Relaxed point defects in Al7C3N3 (P63mc)

Each is one defect in a periodic cell, named by the atoms that it adds and removes. Nearby atoms may have rearranged, and its site needn't be the most stable one. Unless it was free, the lattice is the bulk crystal's, which may come from another functional.

One interstitial P atom (Al98C42N42P, net moment 1.1 μB), relaxed in r2SCAN with the lattice free:
183
Lattice="6.4691 5.6024 0 1.6173 -8.4037 0 0 0 -31.8621" pbc="T T T"
Al 1.626 -2.833 -31.84
Al 4.853 -2.801 -31.827
Al 6.439 0.01 -31.84
Al 4.878 2.824 -31.84
P 1.619 0.934 -30.451
C 3.23 -5.775 -29.906
C 1.664 -2.902 -29.861
C 6.361 0.011 -29.861
C 0.153 0.081 -29.906
C 3.09 0.091 -29.906
C 4.917 2.891 -29.861
C 4.853 -2.801 -29.844
Al 3.269 -3.83 -29.446
Al 6.537 -3.659 -29.446
Al 4.754 -0.914 -29.446
Al 6.471 1.868 -29.448
Al 1.444 -6.442 -29.262
Al 1.625 -1.132 -29.262
Al 3.404 1.972 -29.262
Al 4.853 -2.801 -27.623
Al 1.64 -2.891 -27.485
Al 6.382 0.026 -27.485
Al 4.921 2.865 -27.485
Al 3.238 -5.623 -27.366
Al 0.019 0.012 -27.366
Al 3.217 0.009 -27.366
C 1.579 -6.511 -27.236
C 3.273 -3.769 -27.25
C 6.481 -3.685 -27.25
C 1.617 -0.98 -27.236
C 4.805 -0.949 -27.25
C 3.277 1.889 -27.236
C 6.471 1.868 -27.202
Al 3.26 -3.724 -25.266
Al 6.45 -3.719 -25.266
Al 4.85 -0.96 -25.266
Al 1.591 -6.518 -25.235
Al 1.617 -0.967 -25.235
Al 3.266 1.883 -25.235
Al 6.471 1.868 -25.244
N 3.238 -5.606 -24.679
N 0.003 0.004 -24.679
N 3.232 0 -24.679
N 1.631 -2.813 -24.649
N 4.853 -2.801 -24.641
N 6.454 -0.005 -24.649
N 4.857 2.818 -24.649
Al 3.236 -5.602 -22.788
Al 1.624 -2.809 -22.773
Al 4.853 -2.801 -22.769
Al 0.001 0.001 -22.788
Al 3.236 0 -22.788
Al 6.461 -0.001 -22.773
Al 4.857 2.81 -22.773
N 1.619 -6.536 -22.218
N 3.239 -3.742 -22.205
N 6.475 -3.729 -22.205
N 1.619 -0.933 -22.218
N 4.846 -0.932 -22.205
N 3.236 1.868 -22.218
N 6.471 1.868 -22.207
Al 1.62 -6.537 -20.337
Al 3.237 -3.738 -20.33
Al 6.473 -3.732 -20.33
Al 1.619 -0.932 -20.337
Al 4.85 -0.933 -20.33
Al 3.234 1.867 -20.337
Al 6.471 1.868 -20.331
C 3.236 -5.604 -19.433
C 1.619 -2.8 -19.435
C 4.853 -2.801 -19.432
C 0.003 0.001 -19.433
C 3.235 0.002 -19.433
C 6.471 -0.001 -19.435
C 4.852 2.802 -19.435
Al 1.618 -4.67 -18.404
Al 4.854 -4.669 -18.404
Al 3.235 -1.868 -18.404
Al 6.471 -1.866 -18.404
Al 1.619 0.934 -18.404
Al 4.853 0.935 -18.404
Al 6.472 3.735 -18.404
N 1.619 -4.669 -16.598
N 4.853 -4.669 -16.597
N 3.236 -1.867 -16.597
N 6.471 -1.867 -16.597
N 1.619 0.934 -16.597
N 4.853 0.934 -16.598
N 6.471 3.735 -16.598
Al 3.236 -5.602 -15.874
Al 1.619 -2.801 -15.874
Al 4.853 -2.801 -15.875
Al 0.002 0 -15.874
Al 3.236 0 -15.874
Al 6.47 0 -15.874
Al 4.853 2.801 -15.874
C 3.236 -5.602 -13.961
C 1.619 -2.801 -13.961
C 4.853 -2.801 -13.962
C 0.001 0 -13.961
C 3.236 0 -13.961
C 6.471 0 -13.961
C 4.853 2.801 -13.961
Al 1.619 -4.669 -13.563
Al 4.853 -4.668 -13.563
Al 3.236 -1.867 -13.563
Al 6.47 -1.867 -13.563
Al 1.619 0.934 -13.563
Al 4.853 0.934 -13.563
Al 6.471 3.735 -13.563
Al 3.236 -5.602 -11.729
Al 1.619 -2.801 -11.728
Al 4.853 -2.801 -11.728
Al 0.002 0 -11.729
Al 3.236 0 -11.729
Al 6.471 0 -11.728
Al 4.853 2.801 -11.728
C 1.619 -4.669 -11.388
C 4.853 -4.669 -11.388
C 3.236 -1.867 -11.388
C 6.471 -1.867 -11.388
C 1.619 0.934 -11.388
C 4.853 0.934 -11.388
C 6.471 3.735 -11.388
Al 1.619 -4.669 -9.443
Al 4.853 -4.669 -9.444
Al 3.236 -1.867 -9.444
Al 6.471 -1.867 -9.444
Al 1.619 0.934 -9.443
Al 4.853 0.934 -9.443
Al 6.471 3.735 -9.443
N 3.236 -5.603 -8.769
N 1.619 -2.801 -8.771
N 4.853 -2.801 -8.772
N 0.002 0.001 -8.769
N 3.235 0 -8.769
N 6.47 0 -8.771
N 4.853 2.802 -8.771
Al 3.235 -5.603 -6.932
Al 1.619 -2.801 -6.934
Al 4.853 -2.801 -6.937
Al 0.002 0 -6.932
Al 3.236 0.001 -6.932
Al 6.471 0 -6.934
Al 4.853 2.802 -6.934
N 1.619 -4.669 -6.282
N 4.852 -4.667 -6.281
N 3.238 -1.867 -6.281
N 6.469 -1.869 -6.281
N 1.619 0.934 -6.272
N 4.853 0.934 -6.282
N 6.471 3.735 -6.282
Al 1.618 -4.659 -4.447
Al 4.851 -4.662 -4.445
Al 3.243 -1.869 -4.445
Al 6.466 -1.872 -4.445
Al 1.619 0.934 -4.434
Al 4.862 0.93 -4.447
Al 6.463 3.73 -4.447
C 3.238 -5.598 -3.46
C 1.619 -2.814 -3.48
C 4.853 -2.801 -3.462
C 8.083 -2.802 -3.46
C 3.239 -0.004 -3.46
C 6.459 0.006 -3.48
C 4.864 2.808 -3.48
Al 1.589 -6.516 -2.546
Al 3.236 -3.726 -2.509
Al 6.463 -3.739 -2.509
Al 1.616 -0.969 -2.546
Al 4.86 -0.938 -2.509
Al 3.268 1.883 -2.546
Al 6.471 1.868 -2.496
N 1.549 -6.495 -0.707
N 1.618 -1.014 -0.707
N 3.306 1.908 -0.707
N 3.25 -3.75 -0.646
N 6.477 -3.715 -0.646
N 4.833 -0.938 -0.646
N 6.471 1.868 -0.636
Al 3.238 -5.627 -0.144
Al 0.022 0.014 -0.144
Al 3.213 0.011 -0.144

One interstitial Co atom (Al98C42CoN42, net moment 1.8 μB), relaxed in r2SCAN with the lattice free:
183
Lattice="6.4734 5.6061 0 1.6184 -8.4092 0 0 0 -31.9117" pbc="T T T"
Al 1.622 -2.821 -31.872
Al 4.856 -2.803 -31.854
Al 6.458 0.007 -31.872
Al 4.871 2.815 -31.872
Co 1.62 0.935 -30.376
C 3.242 -5.63 -29.921
C 1.635 -2.869 -29.935
C 4.856 -2.803 -29.912
C 0.021 0.016 -29.921
C 3.215 0.009 -29.921
C 6.41 0.02 -29.935
C 4.906 2.85 -29.935
Al 3.253 -3.762 -29.513
Al 6.489 -3.712 -29.513
Al 4.828 -0.935 -29.513
Al 6.475 1.869 -29.503
Al 1.489 -6.46 -29.382
Al 1.616 -1.087 -29.382
Al 3.373 1.942 -29.382
Al 4.856 -2.803 -27.666
Al 1.625 -8.402 -27.602
Al 3.242 -5.614 -27.602
Al 1.635 -2.86 -27.574
Al 3.229 0.001 -27.602
Al 6.418 0.016 -27.574
Al 4.899 2.845 -27.574
C 1.596 -6.522 -27.312
C 3.261 -3.755 -27.306
C 6.479 -3.709 -27.306
C 1.616 -0.964 -27.312
C 4.83 -0.945 -27.306
C 3.266 1.881 -27.312
C 6.475 1.869 -27.283
Al 3.255 -3.741 -25.353
Al 6.47 -3.72 -25.353
Al 4.845 -0.947 -25.353
Al 1.612 -6.534 -25.349
Al 1.618 -0.944 -25.349
Al 3.248 1.872 -25.349
Al 6.475 1.869 -25.334
N 3.24 -5.612 -24.705
N 1.626 -2.807 -24.698
N 4.856 -2.803 -24.689
N 0.005 0.005 -24.705
N 3.232 0.001 -24.705
N 6.468 -0.004 -24.698
N 4.856 2.811 -24.698
Al 3.238 -5.608 -22.854
Al 0.003 0.001 -22.854
Al 3.237 0.001 -22.854
Al 1.623 -2.805 -22.849
Al 4.856 -2.803 -22.844
Al 6.472 -0.002 -22.849
Al 4.856 2.807 -22.849
N 1.619 -6.54 -22.224
N 3.239 -3.74 -22.221
N 6.477 -3.735 -22.221
N 1.62 -0.934 -22.224
N 4.853 -0.933 -22.221
N 3.238 1.869 -22.224
N 6.475 1.869 -22.224
Al 1.62 -6.541 -20.375
Al 3.238 -3.739 -20.373
Al 6.476 -3.736 -20.373
Al 1.62 -0.934 -20.375
Al 4.855 -0.933 -20.373
Al 3.238 1.869 -20.375
Al 6.475 1.869 -20.375
C 3.238 -5.607 -19.439
C 1.62 -2.803 -19.44
C 4.856 -2.803 -19.439
C 0.002 0 -19.439
C 3.238 0.001 -19.439
C 6.475 0 -19.44
C 4.857 2.803 -19.44
Al 1.619 -4.672 -18.42
Al 4.857 -4.672 -18.42
Al 3.238 -1.869 -18.42
Al 6.475 -1.868 -18.42
Al 1.62 0.935 -18.42
Al 4.856 0.935 -18.42
Al 6.475 3.737 -18.42
N 1.62 -4.672 -16.614
N 4.857 -4.672 -16.614
N 3.238 -1.869 -16.614
N 6.475 -1.868 -16.614
N 1.62 0.935 -16.614
N 4.856 0.935 -16.614
N 6.475 3.738 -16.614
Al 3.238 -5.606 -15.889
Al 1.62 -2.803 -15.889
Al 4.856 -2.803 -15.889
Al 0.001 0 -15.889
Al 3.238 0 -15.889
Al 6.475 0 -15.889
Al 4.857 2.803 -15.889
C 3.238 -5.606 -13.978
C 1.62 -2.803 -13.978
C 4.856 -2.803 -13.978
C 0.001 0 -13.978
C 3.238 0 -13.978
C 6.475 0 -13.978
C 4.857 2.803 -13.978
Al 1.62 -4.672 -13.58
Al 4.856 -4.672 -13.58
Al 3.238 -1.869 -13.58
Al 6.475 -1.869 -13.58
Al 1.62 0.935 -13.58
Al 4.856 0.935 -13.58
Al 6.475 3.738 -13.58
Al 3.238 -5.606 -11.747
Al 1.62 -2.803 -11.746
Al 4.856 -2.803 -11.747
Al 0.001 0 -11.747
Al 3.238 0 -11.747
Al 6.475 0 -11.746
Al 4.857 2.803 -11.746
C 1.62 -4.672 -11.406
C 4.856 -4.672 -11.406
C 3.238 -1.868 -11.406
C 6.475 -1.869 -11.406
C 1.62 0.935 -11.406
C 4.856 0.935 -11.406
C 6.475 3.738 -11.406
Al 1.62 -4.672 -9.462
Al 4.856 -4.672 -9.463
Al 3.238 -1.868 -9.463
Al 6.475 -1.868 -9.463
Al 1.62 0.935 -9.463
Al 4.856 0.934 -9.462
Al 6.475 3.738 -9.462
N 3.239 -5.606 -8.787
N 1.62 -2.803 -8.788
N 4.856 -2.803 -8.789
N 0.001 0.001 -8.787
N 3.237 0 -8.787
N 6.475 0 -8.788
N 4.856 2.804 -8.788
Al 3.238 -5.606 -6.952
Al 1.62 -2.803 -6.953
Al 4.856 -2.803 -6.955
Al 0.002 0 -6.952
Al 3.238 0 -6.952
Al 6.474 0 -6.953
Al 4.856 2.804 -6.953
N 1.62 -4.673 -6.301
N 4.856 -4.67 -6.297
N 3.24 -1.869 -6.297
N 6.473 -1.87 -6.297
N 1.62 0.935 -6.295
N 4.855 0.935 -6.301
N 6.476 3.738 -6.301
Al 1.619 -4.665 -4.466
Al 4.857 -4.666 -4.462
Al 3.243 -1.872 -4.462
Al 6.47 -1.871 -4.462
Al 1.62 0.935 -4.459
Al 4.862 0.932 -4.466
Al 6.47 3.734 -4.466
C 3.239 -5.603 -3.502
C 1.621 -2.812 -3.511
C 4.856 -2.803 -3.494
C 3.24 -0.002 -3.502
C 6.466 0.004 -3.511
C 4.864 2.809 -3.511
C 6.472 5.606 -3.502
Al 1.603 -6.529 -2.522
Al 3.238 -3.738 -2.492
Al 6.475 -3.737 -2.492
Al 1.618 -0.954 -2.522
Al 4.856 -0.934 -2.492
Al 3.256 1.877 -2.522
Al 6.475 1.869 -2.491
N 1.569 -6.509 -0.715
N 3.248 -3.749 -0.669
N 6.48 -3.723 -0.669
N 1.618 -0.994 -0.715
N 4.842 -0.937 -0.669
N 3.29 1.897 -0.715
N 6.475 1.869 -0.669
Al 3.242 -5.622 -0.014
Al 0.014 0.012 -0.014
Al 3.222 0.005 -0.014

One interstitial Cl atom (Al98C42ClN42), relaxed in r2SCAN with the lattice free:
183
Lattice="6.4893 5.6106 -0.0005 1.6268 -8.421 -0.0034 0.0117 -0.011 -31.8539" pbc="T T T"
Al 3.274 -5.628 -31.78
Al 1.649 -2.821 -31.779
Al 4.895 -2.822 -31.78
Al 0.025 -0.014 -31.777
Al 3.271 -0.015 -31.778
Al 6.517 -0.016 -31.779
Al 4.893 2.791 -31.778
C 3.275 -5.629 -29.869
C 1.65 -2.822 -29.868
C 4.896 -2.823 -29.869
C 0.026 -0.015 -29.866
C 3.272 -0.016 -29.867
C 6.518 -0.018 -29.868
C 4.894 2.79 -29.867
Al 1.651 -6.563 -29.459
Al 3.273 -3.757 -29.459
Al 6.519 -3.758 -29.459
Al 4.895 -0.951 -29.458
Al 1.649 -0.95 -29.457
Al 3.271 1.856 -29.457
Al 6.516 1.855 -29.458
Al 3.275 -5.63 -27.625
Al 1.651 -2.824 -27.622
Al 4.897 -2.825 -27.62
Al 0.028 -0.016 -27.62
Al 3.273 -0.017 -27.62
Al 6.519 -0.019 -27.619
Al 4.895 2.789 -27.62
C 1.654 -6.564 -27.299
C 3.273 -3.759 -27.299
C 6.52 -3.759 -27.301
C 1.65 -0.951 -27.299
C 4.895 -0.952 -27.297
C 3.271 1.856 -27.299
C 6.517 1.854 -27.298
Al 1.657 -6.566 -25.34
Al 3.273 -3.761 -25.34
Al 6.521 -3.76 -25.343
Al 1.65 -0.953 -25.342
Al 4.896 -0.953 -25.338
Al 3.27 1.857 -25.342
Al 6.518 1.853 -25.34
N 3.279 -5.631 -24.687
N 1.651 -2.824 -24.691
N 4.896 -2.828 -24.696
N 0.032 -0.018 -24.691
N 3.269 -0.013 -24.696
N 6.524 -0.02 -24.696
N 4.891 2.789 -24.695
Al 3.281 -5.63 -22.835
Al 1.646 -2.827 -22.841
Al 4.897 -2.834 -22.848
Al 0.038 -0.021 -22.842
Al 3.262 -0.011 -22.85
Al 6.527 -0.014 -22.849
Al 4.894 2.792 -22.847
N 4.891 -0.951 -22.256
N 1.663 -6.572 -22.216
N 3.268 -3.762 -22.208
N 6.531 -3.753 -22.226
N 1.659 -0.961 -22.202
N 3.278 1.857 -22.193
N 6.502 1.854 -22.227
Al 1.671 -6.583 -20.368
Al 6.548 -3.758 -20.374
Al 3.257 -3.72 -20.353
Al 4.865 -0.938 -20.435
Al 6.478 1.853 -20.373
Al 1.672 -1.001 -20.342
Al 3.321 1.854 -20.335
C 1.609 -2.86 -19.453
C 4.896 -2.842 -19.513
C 3.277 -0.016 -19.453
C 6.541 -0.011 -19.525
C 3.283 -5.635 -19.399
C 0.053 -0.021 -19.417
C 4.896 2.829 -19.426
Al 6.343 -1.783 -18.46
Al 1.646 -4.677 -18.444
Al 4.912 -4.691 -18.426
Al 1.671 0.896 -18.415
Al 6.536 3.689 -18.388
Al 3.536 -1.74 -18.212
Al 4.933 0.664 -18.24
N 5.089 -1.048 -17.259
N 1.579 -4.809 -16.622
N 4.818 -4.56 -16.605
N 1.876 0.896 -16.602
N 6.565 3.646 -16.558
Cl 7.134 -2.195 -16.454
N 2.912 -1.987 -16.511
N 4.879 1.302 -16.526
Al 3.269 -5.67 -15.899
Al 1.525 -3.016 -15.863
Al 4.559 -2.757 -15.892
Al 3.484 0.042 -15.924
Al 6.336 0.167 -15.918
Al 4.857 3.012 -15.831
Al 0.782 -0.406 -15.645
C 3.251 -5.604 -13.965
C 4.87 -2.774 -13.991
C 3.256 -0.003 -13.989
C 6.468 -0.011 -13.996
C 1.603 -2.833 -13.924
C 0.095 -0.031 -13.87
C 4.852 2.849 -13.896
Al 1.615 -4.711 -13.552
Al 4.854 -4.647 -13.555
Al 3.227 -1.869 -13.56
Al 6.541 -1.897 -13.617
Al 4.863 0.962 -13.555
Al 1.68 0.974 -13.484
Al 6.486 3.711 -13.462
Al 3.256 -5.595 -11.687
Al 1.629 -2.83 -11.705
Al 4.885 -2.78 -11.727
Al 0.042 -0.005 -11.713
Al 3.271 -0.01 -11.685
Al 6.48 -0.019 -11.727
Al 4.851 2.824 -11.707
C 1.615 -4.701 -11.372
C 4.865 -4.648 -11.366
C 3.248 -1.879 -11.372
C 6.523 -1.885 -11.388
C 1.661 0.95 -11.356
C 4.879 0.942 -11.372
C 6.499 3.728 -11.343
Al 1.625 -4.686 -9.425
Al 4.877 -4.667 -9.423
Al 3.256 -1.878 -9.424
Al 6.51 -1.877 -9.437
Al 1.64 0.94 -9.415
Al 4.881 0.938 -9.425
Al 6.5 3.737 -9.414
N 3.256 -5.61 -8.75
N 4.883 -2.802 -8.751
N 3.259 -0.003 -8.751
N 6.498 -0.005 -8.752
N 1.636 -2.813 -8.748
N 0.015 0.003 -8.748
N 4.871 2.807 -8.747
Al 3.259 -5.613 -6.915
Al 1.636 -2.81 -6.914
Al 4.883 -2.806 -6.916
Al 0.012 0.001 -6.913
Al 3.258 -0.003 -6.915
Al 6.502 -0.005 -6.917
Al 4.876 2.804 -6.913
N 1.635 -4.681 -6.261
N 4.882 -4.679 -6.263
N 3.259 -1.874 -6.262
N 6.505 -1.875 -6.262
N 1.636 0.934 -6.261
N 4.88 0.932 -6.261
N 6.502 3.738 -6.262
Al 1.636 -4.68 -4.426
Al 4.882 -4.68 -4.428
Al 3.259 -1.873 -4.426
Al 6.505 -1.875 -4.427
Al 1.635 0.934 -4.426
Al 4.88 0.932 -4.426
Al 6.502 3.739 -4.427
C 3.261 -5.616 -3.475
C 1.636 -2.809 -3.473
C 4.883 -2.81 -3.474
C 0.013 -0.001 -3.472
C 3.258 -0.003 -3.473
C 6.504 -0.004 -3.473
C 4.88 2.803 -3.473
Al 1.639 -6.552 -2.457
Al 3.261 -3.746 -2.457
Al 6.507 -3.748 -2.458
Al 1.636 -0.939 -2.456
Al 4.882 -0.94 -2.457
Al 3.258 1.867 -2.455
Al 6.504 1.866 -2.457
N 1.639 -6.552 -0.653
N 3.261 -3.746 -0.652
N 6.507 -3.747 -0.654
N 1.636 -0.938 -0.651
N 4.882 -0.94 -0.652
N 3.258 1.868 -0.651
N 6.504 1.866 -0.652

One interstitial S atom (Al98C42N42S), relaxed in r2SCAN with the lattice free:
183
Lattice="8.1085 -2.8089 -0.0013 1.6214 -8.4276 -0.0053 -0.0019 -0.0208 -31.8707" pbc="T T T"
Al 4.856 -8.469 -31.796
Al 8.098 -8.468 -31.795
Al 3.237 -5.659 -31.79
Al 6.472 -5.659 -31.79
Al 1.609 -2.85 -31.792
Al 4.855 -2.852 -31.789
Al 8.1 -2.847 -31.792
C 4.859 -8.473 -29.886
C 8.098 -8.468 -29.884
C 3.241 -5.658 -29.876
C 6.467 -5.659 -29.875
C 1.604 -2.853 -29.882
C 4.855 -2.857 -29.877
C 8.1 -2.844 -29.883
Al 6.477 -9.411 -29.461
Al 1.618 -6.589 -29.459
Al 4.853 -6.608 -29.45
Al 8.087 -6.594 -29.46
Al 3.227 -3.786 -29.457
Al 6.485 -3.787 -29.458
Al 1.614 -0.977 -29.449
Al 4.865 -8.482 -27.581
Al 8.099 -8.469 -27.638
Al 3.243 -5.653 -27.598
Al 6.464 -5.656 -27.6
Al 1.599 -2.861 -27.614
Al 4.858 -2.866 -27.629
Al 8.097 -2.837 -27.612
C 1.605 -0.983 -27.35
C 6.494 -9.425 -27.323
C 1.615 -6.58 -27.315
C 4.853 -6.607 -27.266
C 8.081 -6.603 -27.31
C 3.229 -3.778 -27.296
C 6.483 -3.784 -27.294
Al 6.519 -9.467 -25.36
Al 1.589 -0.995 -25.4
Al 1.62 -6.56 -25.345
Al 4.854 -6.606 -25.277
Al 8.057 -6.602 -25.338
Al 3.223 -3.761 -25.314
Al 6.498 -3.768 -25.31
N 4.873 -8.616 -24.784
N 1.677 -8.409 -24.759
N 8.084 -8.474 -24.682
N 3.223 -5.617 -24.689
N 6.47 -5.629 -24.672
N 1.534 -2.835 -24.743
N 4.868 -2.894 -24.644
Al 4.899 -9.097 -22.984
Al 1.793 -8.327 -22.894
Al 1.392 -2.829 -22.874
Al 8.051 -8.492 -22.81
Al 6.521 -5.461 -22.794
Al 3.118 -5.422 -22.83
Al 4.951 -3.076 -22.738
S 4.823 -7.037 -22.352
N 2.931 -3.596 -22.304
N 6.832 -3.615 -22.301
N 6.546 -9.608 -22.165
N 7.986 -6.6 -22.174
N 1.63 -6.483 -22.189
N 1.585 -1.05 -22.212
N 4.892 -4.691 -21.426
Al 3.426 -3.853 -20.521
Al 6.349 -3.848 -20.506
Al 1.619 -0.968 -20.358
Al 6.453 -9.4 -20.324
Al 1.623 -6.571 -20.339
Al 8.101 -6.561 -20.325
Al 4.862 -6.251 -20.326
C 1.633 -8.426 -19.387
C 8.099 -8.442 -19.399
C 1.587 -2.812 -19.361
C 4.857 -8.48 -19.342
C 3.204 -5.629 -19.275
C 6.514 -5.639 -19.259
C 4.86 -2.786 -19.285
Al 8.116 -10.334 -18.412
Al 3.261 -7.514 -18.4
Al 6.454 -7.515 -18.396
Al 1.636 -4.658 -18.404
Al 8.091 -4.667 -18.392
Al 3.216 -1.911 -18.385
Al 4.862 -4.623 -18.326
N 8.112 -10.31 -16.572
N 3.245 -7.505 -16.56
N 6.476 -7.513 -16.56
N 1.606 -4.683 -16.565
N 8.101 -4.677 -16.553
N 4.858 -4.684 -16.517
N 3.227 -1.897 -16.544
Al 1.62 -8.434 -15.886
Al 4.855 -8.447 -15.887
Al 8.103 -8.438 -15.896
Al 3.227 -5.633 -15.887
Al 6.488 -5.633 -15.885
Al 1.608 -2.817 -15.88
Al 4.858 -2.805 -15.873
C 4.857 -8.44 -13.941
C 8.101 -8.439 -13.949
C 3.233 -5.63 -13.942
C 6.481 -5.632 -13.941
C 1.612 -2.821 -13.935
C 4.86 -2.817 -13.932
C 8.102 -2.818 -13.937
Al 8.103 -10.309 -13.571
Al 3.237 -7.502 -13.572
Al 6.48 -7.505 -13.575
Al 1.612 -4.694 -13.571
Al 4.857 -4.693 -13.578
Al 8.1 -4.691 -13.57
Al 3.234 -1.885 -13.567
Al 4.858 -8.441 -11.743
Al 8.101 -8.44 -11.74
Al 3.236 -5.63 -11.742
Al 6.478 -5.632 -11.743
Al 1.612 -2.822 -11.74
Al 4.858 -2.821 -11.741
Al 8.102 -2.821 -11.738
C 8.101 -10.312 -11.374
C 3.237 -7.503 -11.373
C 6.479 -7.504 -11.373
C 1.614 -4.695 -11.371
C 4.857 -4.695 -11.372
C 8.099 -4.694 -11.37
C 3.235 -1.887 -11.369
Al 8.101 -10.314 -9.43
Al 3.236 -7.505 -9.429
Al 6.479 -7.505 -9.429
Al 1.614 -4.696 -9.427
Al 4.857 -4.696 -9.428
Al 8.1 -4.696 -9.427
Al 3.235 -1.887 -9.426
N 4.857 -8.442 -8.753
N 8.101 -8.442 -8.753
N 3.236 -5.633 -8.751
N 6.479 -5.633 -8.751
N 1.614 -2.824 -8.749
N 4.858 -2.824 -8.749
N 8.101 -2.823 -8.749
Al 4.857 -8.443 -6.92
Al 8.1 -8.443 -6.92
Al 3.235 -5.634 -6.918
Al 6.479 -5.634 -6.918
Al 1.614 -2.825 -6.916
Al 4.857 -2.825 -6.916
Al 8.101 -2.824 -6.916
N 8.1 -10.316 -6.263
N 3.235 -7.507 -6.262
N 6.479 -7.507 -6.262
N 1.613 -4.698 -6.26
N 4.857 -4.698 -6.26
N 8.1 -4.698 -6.26
N 3.235 -1.889 -6.258
Al 8.1 -10.317 -4.43
Al 3.235 -7.508 -4.429
Al 6.478 -7.508 -4.429
Al 1.613 -4.699 -4.427
Al 4.857 -4.699 -4.427
Al 8.1 -4.699 -4.427
Al 3.235 -1.89 -4.425
C 4.857 -8.445 -3.473
C 8.1 -8.445 -3.473
C 3.235 -5.636 -3.472
C 6.478 -5.636 -3.472
C 1.613 -2.827 -3.469
C 4.857 -2.827 -3.47
C 8.1 -2.826 -3.469
Al 6.479 -9.383 -2.456
Al 1.614 -6.572 -2.454
Al 4.857 -6.573 -2.455
Al 8.099 -6.573 -2.454
Al 3.235 -3.764 -2.452
Al 6.478 -3.764 -2.452
Al 1.613 -0.955 -2.452
N 6.48 -9.386 -0.652
N 1.615 -6.571 -0.65
N 4.856 -6.574 -0.651
N 8.096 -6.574 -0.65
N 3.235 -3.765 -0.648
N 6.478 -3.766 -0.648
N 1.613 -0.956 -0.648
